Nb8Ni3Pt (C2/m)

This crystal was modelled from Nb2Pt (Fmmm; itself a constructed crystal) by replacing 75% of the Pt by Ni in an ordered pattern.

r2SCAN: meta-GGA DFT, gave the structure
HSE06: hybrid DFT, relaxed for itself
PBEsol: plane-wave DFT, relaxed for itself
MACE-MPA-0: machine-learned potential, relaxed for itself

Computing times, on virtual CPUs of a shared AMD EPYC server
Method | k-points | One run
r2SCAN | 6×6×5 | 1.7 min on 1 CPU
PBEsol | 6×6×5 | 68 s on 1 CPU
r2SCAN (second run) | 6×6×5 | 65 s on 1 CPU
HSE06 | 6×6×5 | 88 s on 8 CPUs
MACE-MPA-0 | n/a | under 1 s on 1 CPU
One run is the wall time to compute the 12-atom cell from scratch, at fixed geometry with those k-points, plus any analysis of its bands, orbitals and charges, which differs between methods.

The properties listed below are for a state with no moment on Ni. HSE06 tends to make a metal's bands too wide and its moments too large, so a GGA is often nearer to measurement. The density of states is a broadened average over interpolated bands, and can be 20% or more from the value at the Fermi level itself.

Property | r2SCAN | HSE06 | PBEsol | MACE-MPA-0
Formation energy (eV/atom) | −0.189 | −0.185 | −0.195 | −0.164
Volume per atom (Å³) | 15.80 | 15.64 | 15.46 | 16.11
Bulk modulus (GPa) | n/a | n/a | 205 | 191
Density of states within 0.4 eV of E_F (states/eV per atom) | 0.81 | 0.63 | 0.83 | n/a
Shear modulus (GPa) | n/a | n/a | 70 | 40
Debye temperature from elasticity (K) | n/a | n/a | 356 | 273

It has no band gap in r2SCAN, and the states at the Fermi level are mainly Nb d. It has none in HSE06 either.

At 0 K, PBEsol finds no imaginary vibration at the zone centre.

The crystal is monoclinic (C2/m). Its primitive cell in fractional coordinates:
a, b, c = 5.521, 5.521, 6.641 Å; α, β, γ = 76.12°, 103.88°, 99.1°
Nb 0.1629 0.3203 0.6859
Nb 0.1731 0.8269 0.6888
Nb 0.6701 0.3299 0.6859
Nb 0.6797 0.8371 0.6859
Nb 0.3299 0.6701 0.3141
Nb 0.3203 0.1629 0.3141
Nb 0.8371 0.6797 0.3141
Nb 0.8269 0.1731 0.3112
Ni 0 0 0
Ni 0 0.5 0
Ni 0.5 0 0
Pt 0.5 0.5 0